Relaxed structures from a DFT study of interstitial C in Ga2O3 (C2/m)

They can include metastable forms and reference structures, such as a clean host or a free molecule. Learned potentials proposed many of the starting structures, and made any amorphous part.

A periodic cell (CGa68O102), relaxed in DD-r2SCAN (26.5% exact exchange):
171
Lattice="-3.3153 -4.5262 -11.2031 -1.3831 -12.0698 5.6015 -10.7797 6.0349 -5.6015" pbc="T T T"
Ga -13.412 -1.484 -15.145
Ga -13.384 1.575 -15.091
O -12.938 -4.537 -13.415
O -12.951 -1.564 -13.387
O -12.992 1.389 -13.317
Ga -10.094 -3.03 -12.847
Ga -10.103 -0.021 -12.837
O -9.091 -4.528 -12.568
O -9.106 -1.525 -12.566
Ga -13.259 -6.056 -12.319
Ga -13.3 -3.06 -12.238
Ga -13.3 -0.098 -12.216
O -11.407 -6.032 -11.572
O -5.334 -4.525 -11.564
O -11.421 -3.039 -11.56
O -11.414 -0.045 -11.531
O -13.433 -7.545 -10.985
O -13.467 -4.542 -10.853
O -7.362 -6.027 -10.84
O -7.373 -3.023 -10.848
O -13.465 -1.537 -10.831
Ga -11.576 -10.575 -10.169
Ga -11.573 -7.557 -10.185
Ga -5.48 -6.024 -10.153
Ga -11.597 -4.545 -10.169
Ga -5.505 -3.009 -10.176
Ga -11.576 -1.53 -10.159
Ga -11.54 1.474 -10.094
O -9.682 -7.529 -9.872
O -3.591 -5.992 -9.816
O -9.697 -4.537 -9.841
O -9.682 -1.525 -9.834
O -9.659 1.489 -9.785
Ga -8.733 -9.053 -9.567
Ga -8.696 -6.035 -9.561
Ga -8.704 -3.035 -9.562
Ga -8.695 -0.024 -9.535
O -11.923 -12.08 -9.002
O -11.797 -9.07 -9.027
O -5.84 -7.535 -9.002
O -11.947 -6.064 -9.006
O -5.823 -4.512 -9.006
O -11.923 -3.033 -9.019
O -5.825 -1.49 -9.025
O -11.906 -0.031 -8.985
O -11.925 3.003 -8.969
O -13.905 -8.295 -7.871
O -8.258 -12.076 -7.8
O -8.289 -9.038 -7.809
O -8.263 -6.037 -7.796
O -8.233 -3.02 -7.806
O -8.228 -0.009 -7.78
Ga -11.478 -3.016 -7.258
Ga -5.38 -1.502 -7.257
Ga -5.408 -10.587 -7.238
Ga -11.487 -9.076 -7.226
Ga -5.407 -7.565 -7.237
Ga -11.455 -6.027 -7.242
Ga -5.366 -4.53 -7.246
Ga -11.467 -0.01 -7.223
Ga -11.465 3.014 -7.217
O -4.398 -12.1 -7.026
O -10.498 -10.585 -6.952
O -4.419 -9.078 -6.958
O -10.512 -7.552 -6.951
O -10.48 -4.517 -6.977
O -4.364 -3.011 -6.977
O -10.478 -1.518 -6.963
O -4.423 -6.062 -6.928
O -10.483 1.5 -6.944
O -10.488 4.53 -6.945
Ga -8.598 -13.586 -6.653
Ga -8.613 -10.55 -6.672
Ga -8.581 -4.522 -6.654
Ga -8.616 -7.541 -6.644
Ga -8.58 -1.517 -6.647
Ga -8.592 1.506 -6.63
Ga -2.525 -3.204 -6.417
O -6.728 -13.584 -5.989
O -6.782 -10.516 -6.003
O -6.746 -7.535 -5.964
O -6.71 -4.521 -5.97
O -6.704 -1.516 -5.964
O -12.77 -6.021 -5.936
O -6.727 1.517 -5.949
O -12.733 -9.152 -5.843
O -8.78 -12.083 -5.253
O -8.79 -9.034 -5.253
O -8.771 -6.018 -5.252
O -8.746 -3.013 -5.27
O -2.652 -1.581 -5.253
O -8.751 -0.005 -5.245
O -8.764 3.021 -5.226
O -2.68 -4.605 -5.145
Ga -6.972 -12.024 -4.576
Ga -6.92 -9.025 -4.58
Ga -6.903 -6.025 -4.573
Ga -6.878 -3.012 -4.574
Ga -6.874 -0.004 -4.568
Ga -6.891 3.012 -4.552
O -5.116 -11.896 -4.463
Ga -12.956 -7.565 -4.542
O -4.993 -15.042 -4.292
Ga -4.135 -13.421 -4.328
O -5.031 -9.002 -4.253
O -11.07 -1.502 -4.255
O -4.969 -0.018 -4.256
O -11.069 -7.546 -4.21
O -5.017 -6.027 -4.225
O -11.068 -4.524 -4.244
O -4.979 -3.02 -4.249
O -11.075 1.523 -4.233
Ga -4.037 -10.504 -3.977
Ga -10.087 -6.035 -3.952
Ga -10.082 -3.012 -3.997
Ga -3.98 -1.52 -3.954
Ga -10.09 0.012 -3.97
Ga -10.08 -9.054 -3.931
Ga -4.021 -7.523 -3.948
Ga -4.039 -4.535 -3.893
O -7.297 -10.517 -3.42
O -7.269 -7.521 -3.415
O -7.225 -4.514 -3.424
O -7.211 -1.508 -3.418
O -7.213 1.495 -3.41
C -3.546 -13.183 -2.505
O -9.585 -3.029 -2.258
O -3.573 -10.418 -2.227
O -9.636 -9.048 -2.166
O -3.548 -7.485 -2.196
O -9.635 -6.045 -2.187
O -3.543 -4.51 -2.158
O -3.542 -1.509 -2.189
O -3.548 1.504 -2.2
Ga -6.812 -10.525 -1.666
Ga -6.8 -7.518 -1.657
Ga -6.773 -4.512 -1.662
Ga -6.758 -1.507 -1.655
O -5.827 -12.031 -1.389
O -5.813 -9.023 -1.369
O -5.793 -6.022 -1.376
O -11.869 -4.517 -1.398
O -5.774 -3.014 -1.376
Ga -3.906 -8.978 -1.055
Ga -9.959 -4.527 -1.081
Ga -3.909 -11.927 -1.033
Ga -9.986 -7.54 -1.01
Ga -3.902 -6.008 -1.018
Ga -3.884 -3.001 -1.016
Ga -3.882 0 -1.041
O -2.023 -9.039 -0.368
O -8.094 -4.525 -0.377
O -8.112 -7.536 -0.35
O -2.02 -6.028 -0.343
O -2.014 -3.01 -0.332
O -4.066 -10.557 0.346
O -4.064 -7.536 0.347
O -10.142 -6.01 0.387
O -4.062 -4.519 0.371
Ga -2.174 -10.57 1.025
Ga -2.183 -7.537 1.028
Ga -2.192 -4.522 1.061
O -6.36 -6.054 1.336
O -6.373 -9.062 1.357
Ga -5.394 -10.569 1.646
Ga -5.388 -7.556 1.642
O -2.539 -12.076 2.19
O -2.557 -9.059 2.151
O -2.535 -6.042 2.195
Ga -2.108 -9.065 3.902
Ga -2.074 -12.07 3.953

A periodic cell (CGa68O102, charge +4), relaxed in r2SCAN:
171
Lattice="-3.3555 -4.5596 -11.2827 -1.3864 -12.1589 5.6413 -10.8701 6.0794 -5.6413" pbc="T T T"
Ga -13.483 1.507 -15.241
O -13.076 -4.572 -13.515
O -13.048 -1.548 -13.496
O -13.05 1.499 -13.463
Ga -10.173 -3.055 -12.953
Ga -10.14 -0.043 -12.999
O -9.163 -1.549 -12.657
Ga -13.421 -6.085 -12.352
Ga -13.428 -0.058 -12.366
Ga -13.412 -3.069 -12.349
Ga -7.34 -4.425 -12.164
O -11.514 -6.087 -11.659
O -11.513 -3.066 -11.66
O -11.513 -0.063 -11.715
O -5.425 -4.58 -11.562
O -7.468 -6.068 -10.996
O -13.566 -7.61 -10.942
O -13.578 -4.572 -10.948
O -7.453 -3.006 -10.858
O -13.571 -1.518 -10.95
Ga -11.632 1.327 -10.425
Ga -11.68 -7.606 -10.264
Ga -11.686 -4.576 -10.278
Ga -11.697 -1.576 -10.259
Ga -11.664 -10.649 -10.249
Ga -5.555 -3.012 -10.168
Ga -5.569 -6.065 -10.131
O -9.77 -7.602 -9.917
O -3.637 -6.081 -9.902
O -9.77 -4.55 -9.928
O -9.799 -1.501 -9.91
O -9.839 1.546 -9.866
Ga -8.811 -9.13 -9.571
Ga -8.8 -6.075 -9.622
Ga -8.82 -3.016 -9.577
Ga -8.794 0.011 -9.611
O -12.043 -12.173 -9.102
O -12.031 -9.127 -9.093
O -12.036 -6.086 -9.104
O -12.053 -3.065 -9.107
O -5.919 -1.495 -9.076
O -12.065 -0.001 -9.121
O -5.948 -7.581 -9.028
O -5.929 -4.541 -9.026
O -8.286 -12.152 -7.838
O -8.351 -9.11 -7.806
O -8.358 -6.079 -7.843
O -8.323 -3.024 -7.822
O -8.298 0.001 -7.849
Ga -11.5 -9.155 -7.361
Ga -11.505 -6.057 -7.373
Ga -11.544 -3.015 -7.36
Ga -5.442 -10.636 -7.268
Ga -5.45 -7.593 -7.257
Ga -5.454 -4.547 -7.25
Ga -5.497 -1.508 -7.32
Ga -11.617 -0.002 -7.338
O -10.562 1.498 -7.099
O -4.465 -12.169 -7.02
O -10.574 -10.676 -6.985
O -4.45 -9.112 -7.025
O -4.45 -6.066 -7
O -10.584 -4.534 -6.996
O -4.463 -3.009 -6.971
O -10.589 -1.492 -7.045
Ga -11.449 3.022 -6.954
O -10.619 -7.603 -6.94
O -10.506 4.562 -6.938
Ga -8.651 -13.641 -6.67
Ga -8.655 -10.641 -6.665
Ga -8.668 -7.59 -6.657
Ga -8.671 -4.553 -6.681
Ga -2.557 -3.065 -6.734
Ga -8.689 -1.507 -6.677
Ga -8.626 1.51 -6.694
O -6.775 -13.686 -5.982
O -6.779 -10.628 -5.971
O -12.856 -9.18 -5.99
O -6.789 -7.585 -5.969
O -12.861 -6.03 -6.002
O -6.805 -4.56 -5.976
O -6.778 -1.521 -5.971
O -6.766 1.517 -5.988
O -8.841 -12.141 -5.268
O -8.848 -9.11 -5.255
O -8.859 -6.081 -5.27
O -8.875 -3.043 -5.272
O -2.623 -1.527 -5.317
O -8.853 0.003 -5.295
O -8.825 3.025 -5.298
O -2.647 -4.488 -5.229
Ga -12.875 -7.601 -4.976
Ga -6.933 -12.134 -4.586
Ga -6.943 -9.112 -4.563
Ga -6.94 -6.077 -4.573
Ga -7.013 -3.058 -4.575
Ga -6.996 0.012 -4.581
Ga -6.913 3.022 -4.595
Ga -4.231 -1.521 -4.407
O -5.018 -15.221 -4.272
O -5.027 -9.112 -4.261
O -5.015 -6.054 -4.26
O -5.065 -3.08 -4.251
O -11.192 -1.523 -4.285
O -11.167 1.545 -4.322
O -5.025 -12.165 -4.235
O -11.222 -7.598 -4.162
O -11.24 -4.592 -4.226
O -5.057 0.038 -4.237
Ga -4.024 -13.685 -3.996
Ga -4.035 -10.634 -4
Ga -10.161 -9.124 -3.958
Ga -4.038 -7.588 -4.005
Ga -10.16 -6.072 -3.958
Ga -10.212 -3.044 -3.975
Ga -10.199 0.001 -3.998
Ga -10.133 3.035 -3.972
Ga -4.005 -4.563 -3.931
O -7.281 -10.636 -3.41
O -7.287 -7.59 -3.416
O -7.313 -4.566 -3.419
O -7.297 -1.52 -3.438
O -7.307 1.521 -3.431
O -1.48 -2.627 -3.081
C -2.106 -1.52 -2.861
O -3.328 -1.519 -2.461
O -3.542 -13.691 -2.207
O -3.572 -10.629 -2.209
O -9.691 -9.121 -2.2
O -3.548 -7.573 -2.235
O -9.701 -6.077 -2.197
O -3.547 -4.53 -2.154
O -9.704 -3.044 -2.221
O -3.539 1.504 -2.149
Ga -6.79 -7.592 -1.657
Ga -6.803 -4.557 -1.665
Ga -6.832 -1.523 -1.672
Ga -6.814 -10.64 -1.643
O -5.815 -9.124 -1.351
O -5.807 -6.068 -1.362
O -11.95 -4.527 -1.435
O -5.788 -3.021 -1.414
O -5.791 -0.022 -1.417
O -5.841 -12.184 -1.312
Ga -3.936 -12.138 -1.112
Ga -3.927 -9.075 -1.111
Ga -10.009 -4.544 -1.051
Ga -9.965 -7.603 -1.034
Ga -3.911 -6.095 -1.044
Ga -3.979 -3.154 -0.883
O -2.038 -9.067 -0.435
O -8.126 -7.604 -0.353
O -2.04 -6.048 -0.35
O -8.135 -4.556 -0.363
O -2.076 -2.997 -0.283
O -4.08 -7.602 0.346
O -4.029 -10.721 0.413
O -10.206 -6.069 0.354
O -4.096 -4.574 0.427
Ga -2.16 -10.452 0.859
Ga -2.217 -7.541 1.054
Ga -2.216 -4.556 1.136
O -6.386 -9.137 1.398
O -6.416 -6.095 1.398
Ga -5.382 -10.635 1.714
Ga -5.406 -7.606 1.669
O -2.574 -9.119 2.17
O -2.569 -6.07 2.24
O -2.868 -12.57 2.558
Ga -2.128 -9.1 3.955
Ga -1.964 -12.135 4.319

A periodic cell (CGa68O102, charge +2), relaxed in r2SCAN:
171
Lattice="-3.3555 -4.5596 -11.2827 -1.3864 -12.1589 5.6413 -10.8701 6.0794 -5.6413" pbc="T T T"
Ga -13.487 1.536 -15.234
O -13.052 -4.554 -13.526
O -13.051 -1.525 -13.507
O -13.04 1.546 -13.448
Ga -10.171 -3.027 -12.988
Ga -10.194 0.004 -12.951
O -9.195 -4.55 -12.659
O -9.198 -1.51 -12.665
Ga -13.398 -6.094 -12.441
Ga -13.435 -3.039 -12.367
Ga -13.39 -0.038 -12.338
O -11.503 -6.089 -11.701
O -11.52 -3.017 -11.696
O -5.404 -4.548 -11.583
O -11.524 0.012 -11.634
O -13.555 -7.671 -11.104
O -13.579 -4.538 -10.962
O -7.459 -6.069 -10.912
O -7.469 -3.041 -10.906
O -13.57 -1.524 -10.931
Ga -11.611 -7.734 -10.502
Ga -11.67 -4.472 -10.412
Ga -11.694 -10.679 -10.247
Ga -5.554 -6.064 -10.209
Ga -5.579 -3.03 -10.209
Ga -11.703 -1.513 -10.227
Ga -11.664 1.493 -10.198
O -9.817 -7.592 -9.894
O -3.633 -6.048 -9.888
O -9.84 -4.592 -9.899
O -9.802 -1.529 -9.925
O -9.776 1.526 -9.927
Ga -8.794 -9.12 -9.618
Ga -8.795 -6.084 -9.617
Ga -8.827 -3.056 -9.634
Ga -8.801 -0.011 -9.634
O -12.399 -6.187 -9.423
O -12.077 -12.165 -9.076
O -12.024 -9.095 -9.141
O -5.904 -7.58 -9.068
O -5.896 -4.54 -9.052
O -12.053 -3.084 -9.109
O -5.903 -1.505 -9.071
O -12.042 -0.012 -9.062
O -12.053 3.028 -9.069
C -12.819 -6.545 -8.288
O -13.947 -7.195 -8.2
O -8.307 -9.125 -7.855
O -8.311 -6.091 -7.855
O -8.338 -3.061 -7.874
O -8.329 -0.019 -7.868
O -8.312 -12.157 -7.839
Ga -5.46 -13.672 -7.289
Ga -5.448 -10.639 -7.301
Ga -11.572 -9.124 -7.346
Ga -5.429 -7.584 -7.301
Ga -5.401 -4.544 -7.297
Ga -11.608 -3.077 -7.321
Ga -5.427 -1.513 -7.31
Ga -11.572 -0.027 -7.288
Ga -11.575 3.019 -7.282
O -4.371 -3.008 -7.052
O -4.447 -12.164 -7.008
O -10.588 -10.635 -7.035
O -4.459 -9.115 -7.019
O -10.531 -7.645 -6.956
O -4.423 -6.069 -7.003
O -10.594 -4.599 -7.027
O -10.597 -1.562 -7.037
O -10.581 1.5 -7.031
O -10.579 4.539 -7.004
Ga -11.537 -6.132 -6.857
Ga -8.681 -13.666 -6.668
Ga -8.67 -10.636 -6.691
Ga -8.626 -7.616 -6.692
Ga -8.649 -4.569 -6.712
Ga -8.68 -1.538 -6.722
Ga -8.666 1.503 -6.716
Ga -2.566 -3.178 -6.49
O -6.774 -13.681 -5.97
O -6.778 -10.641 -5.994
O -12.938 -9.057 -6.042
O -6.764 -7.594 -5.997
O -6.755 -4.552 -6.023
O -6.767 -1.531 -6.031
O -6.769 1.501 -6.023
O -12.993 -6.035 -5.723
O -8.843 -12.16 -5.285
O -8.817 -9.13 -5.279
O -8.832 -6.074 -5.296
O -8.827 -3.051 -5.327
O -2.74 -1.52 -5.347
O -8.835 -0.015 -5.315
O -8.833 3.024 -5.298
O -2.7 -4.594 -5.213
Ga -6.96 -12.145 -4.595
Ga -6.939 -9.123 -4.585
Ga -6.934 -6.091 -4.609
Ga -6.941 -3.046 -4.634
Ga -6.951 -0.004 -4.634
Ga -6.958 3.037 -4.606
Ga -13.098 -7.582 -4.478
Ga -4.053 -13.642 -4.258
O -5.028 -12.125 -4.269
O -11.171 -7.587 -4.267
O -5.032 -6.084 -4.263
O -11.168 -4.581 -4.257
O -5.019 -3.046 -4.296
O -11.163 -1.515 -4.281
O -5.03 0.007 -4.297
O -11.164 1.533 -4.277
O -5.008 -15.166 -4.195
O -5.025 -9.109 -4.248
Ga -4.022 -10.607 -3.962
Ga -10.164 -9.114 -3.992
Ga -4.028 -7.591 -3.973
Ga -10.139 -6.087 -3.967
Ga -10.174 -3.043 -4.047
Ga -4.067 -1.515 -3.966
Ga -10.172 0.01 -4.018
Ga -10.171 3.053 -3.998
Ga -4.063 -4.57 -3.929
O -7.282 -4.564 -3.476
O -7.276 -1.526 -3.479
O -7.292 1.509 -3.467
O -7.286 -10.642 -3.431
O -7.3 -7.6 -3.438
O -9.676 -3.058 -2.289
O -3.555 -10.632 -2.157
O -9.707 -9.13 -2.218
O -3.538 -7.582 -2.206
O -9.693 -6.117 -2.209
O -3.57 -4.547 -2.178
O -3.591 -1.513 -2.2
O -3.587 1.532 -2.17
Ga -6.812 -10.636 -1.667
Ga -6.826 -7.608 -1.666
Ga -6.773 -4.582 -1.728
Ga -6.794 -1.518 -1.72
O -5.779 -12.166 -1.418
O -5.818 -9.12 -1.372
O -5.813 -6.098 -1.389
O -11.983 -4.561 -1.367
O -5.834 -3.044 -1.373
Ga -10.065 -4.59 -1.143
Ga -3.912 -9.064 -1.028
Ga -10.058 -7.629 -1.041
Ga -3.914 -6.07 -1.031
Ga -3.922 -3.028 -1.022
Ga -3.93 0.007 -1.024
Ga -3.99 -12.004 -0.828
O -8.139 -4.623 -0.456
O -8.165 -7.615 -0.361
O -2.041 -9.124 -0.339
O -2.036 -6.069 -0.346
O -2.039 -3.022 -0.343
O -4.135 -10.57 0.443
O -4.092 -7.582 0.365
O -10.218 -6.081 0.351
O -4.099 -4.543 0.373
Ga -2.196 -7.581 1.043
Ga -2.207 -4.547 1.064
Ga -2.234 -10.623 1.194
O -6.448 -9.093 1.388
O -6.432 -6.077 1.367
Ga -5.493 -10.612 1.725
Ga -5.428 -7.588 1.671
O -2.57 -9.083 2.233
O -2.55 -6.073 2.21
O -2.642 -12.167 2.329
Ga -2.094 -12.178 4.064

A periodic cell (CGa68O102), relaxed in r2SCAN:
171
Lattice="-3.3555 -4.5596 -11.2827 -1.3864 -12.1589 5.6413 -10.8701 6.0794 -5.6413" pbc="T T T"
Ga -13.536 -1.494 -15.25
Ga -13.509 1.59 -15.196
O -13.046 -4.57 -13.51
O -13.059 -1.575 -13.481
O -13.104 1.402 -13.41
Ga -10.188 -3.053 -12.941
Ga -10.198 -0.022 -12.93
O -9.178 -4.562 -12.659
O -9.193 -1.536 -12.658
Ga -13.376 -6.101 -12.409
Ga -13.419 -3.082 -12.326
Ga -13.419 -0.098 -12.304
O -11.509 -6.076 -11.651
O -5.39 -4.558 -11.644
O -11.524 -3.061 -11.64
O -11.517 -0.044 -11.61
O -13.55 -7.602 -11.068
O -7.433 -6.072 -10.919
O -13.585 -4.576 -10.932
O -7.444 -3.046 -10.928
O -13.584 -1.549 -10.91
Ga -11.674 -7.613 -10.258
Ga -11.679 -10.653 -10.239
Ga -5.535 -6.068 -10.223
Ga -11.7 -4.578 -10.24
Ga -5.559 -3.031 -10.247
Ga -11.677 -1.541 -10.23
Ga -11.64 1.484 -10.163
O -9.769 -7.585 -9.939
O -3.631 -6.035 -9.883
O -9.786 -4.571 -9.909
O -9.769 -1.536 -9.902
O -9.745 1.5 -9.854
Ga -8.812 -9.12 -9.633
Ga -8.775 -6.079 -9.626
Ga -8.783 -3.057 -9.628
Ga -8.774 -0.025 -9.601
O -12.036 -12.169 -9.066
O -11.908 -9.136 -9.089
O -5.905 -7.591 -9.066
O -12.062 -6.11 -9.069
O -5.888 -4.545 -9.071
O -12.034 -3.055 -9.083
O -5.893 -1.502 -9.089
O -12.017 -0.032 -9.048
O -12.035 3.024 -9.033
O -8.322 -12.165 -7.856
O -8.354 -9.105 -7.864
O -14.031 -8.359 -7.929
O -8.327 -6.081 -7.851
O -8.298 -3.043 -7.862
O -8.293 -0.009 -7.834
Ga -5.459 -10.666 -7.292
Ga -11.581 -9.144 -7.277
Ga -5.457 -7.621 -7.291
Ga -11.551 -6.072 -7.294
Ga -5.416 -4.564 -7.299
Ga -11.576 -3.038 -7.311
Ga -5.431 -1.513 -7.312
Ga -11.564 -0.011 -7.276
Ga -11.562 3.036 -7.27
O -4.44 -12.189 -7.079
O -10.587 -10.665 -7.003
O -4.462 -9.145 -7.01
O -10.6 -7.608 -7.003
O -4.467 -6.107 -6.979
O -10.569 -4.55 -7.03
O -4.407 -3.033 -7.03
O -10.567 -1.53 -7.014
O -10.573 1.511 -6.994
O -10.578 4.564 -6.996
Ga -8.672 -13.687 -6.703
Ga -8.687 -10.628 -6.721
Ga -8.691 -7.597 -6.692
Ga -8.656 -4.555 -6.703
Ga -8.655 -1.528 -6.695
Ga -8.667 1.517 -6.678
Ga -2.557 -3.228 -6.456
O -6.788 -13.683 -6.029
O -6.841 -10.594 -6.044
O -6.806 -7.591 -6.004
O -12.873 -6.069 -5.975
O -6.768 -4.555 -6.01
O -6.763 -1.528 -6.004
O -6.786 1.528 -5.989
O -12.839 -9.218 -5.884
O -8.856 -12.172 -5.294
O -8.865 -9.101 -5.293
O -8.846 -6.062 -5.292
O -8.821 -3.035 -5.31
O -2.679 -1.595 -5.288
O -8.826 -0.005 -5.284
O -8.839 3.044 -5.265
O -2.708 -4.644 -5.18
Ga -7.033 -12.112 -4.607
Ga -6.981 -9.091 -4.611
Ga -13.061 -7.621 -4.573
Ga -6.963 -6.069 -4.604
Ga -6.937 -3.035 -4.605
Ga -6.933 -0.005 -4.6
Ga -6.95 3.034 -4.583
O -5.164 -11.98 -4.493
Ga -4.17 -13.513 -4.355
O -5.036 -15.149 -4.322
O -5.077 -9.066 -4.282
O -5.062 -6.071 -4.252
O -11.159 -4.557 -4.273
O -5.024 -3.042 -4.278
O -11.161 -1.513 -4.284
O -5.013 -0.018 -4.286
O -11.165 1.534 -4.259
O -11.159 -7.602 -4.237
Ga -4.074 -10.578 -4.004
Ga -10.161 -9.121 -3.956
Ga -4.058 -7.577 -3.974
Ga -10.17 -6.08 -3.977
Ga -10.165 -3.035 -4.024
Ga -4.016 -1.532 -3.978
Ga -10.173 0.012 -3.997
Ga -4.077 -4.568 -3.917
O -7.37 -10.593 -3.445
O -7.34 -7.576 -3.44
O -7.295 -4.547 -3.448
O -7.28 -1.519 -3.442
O -7.282 1.506 -3.435
C -3.571 -13.28 -2.526
O -9.652 -3.052 -2.275
O -3.591 -10.493 -2.245
O -9.705 -9.114 -2.18
O -3.568 -7.541 -2.211
O -9.702 -6.09 -2.202
O -3.563 -4.543 -2.172
O -3.563 -1.521 -2.203
O -3.568 1.514 -2.217
Ga -6.868 -10.602 -1.682
Ga -6.855 -7.574 -1.672
Ga -6.827 -4.546 -1.676
Ga -6.812 -1.519 -1.669
O -5.875 -12.12 -1.405
O -5.86 -9.09 -1.383
O -5.84 -6.067 -1.388
O -11.962 -4.552 -1.412
O -5.821 -3.036 -1.388
Ga -3.939 -9.045 -1.065
Ga -10.037 -4.561 -1.091
Ga -3.938 -12.018 -1.05
Ga -10.065 -7.595 -1.017
Ga -3.933 -6.053 -1.026
Ga -3.916 -3.024 -1.023
Ga -3.913 0 -1.05
O -2.038 -9.107 -0.368
O -8.156 -4.559 -0.376
O -8.175 -7.592 -0.349
O -2.036 -6.073 -0.343
O -2.029 -3.033 -0.331
O -4.097 -10.635 0.342
O -4.095 -7.592 0.347
O -10.22 -6.054 0.389
O -4.094 -4.553 0.372
Ga -2.19 -10.649 1.033
Ga -2.199 -7.594 1.037
Ga -2.207 -4.556 1.07
O -6.408 -6.099 1.349
O -6.42 -9.13 1.368
Ga -5.432 -10.649 1.657
Ga -5.428 -7.612 1.656
O -2.566 -12.166 2.205
O -2.582 -9.126 2.167
O -2.561 -6.087 2.21
Ga -2.118 -9.132 3.929
Ga -2.085 -12.159 3.979
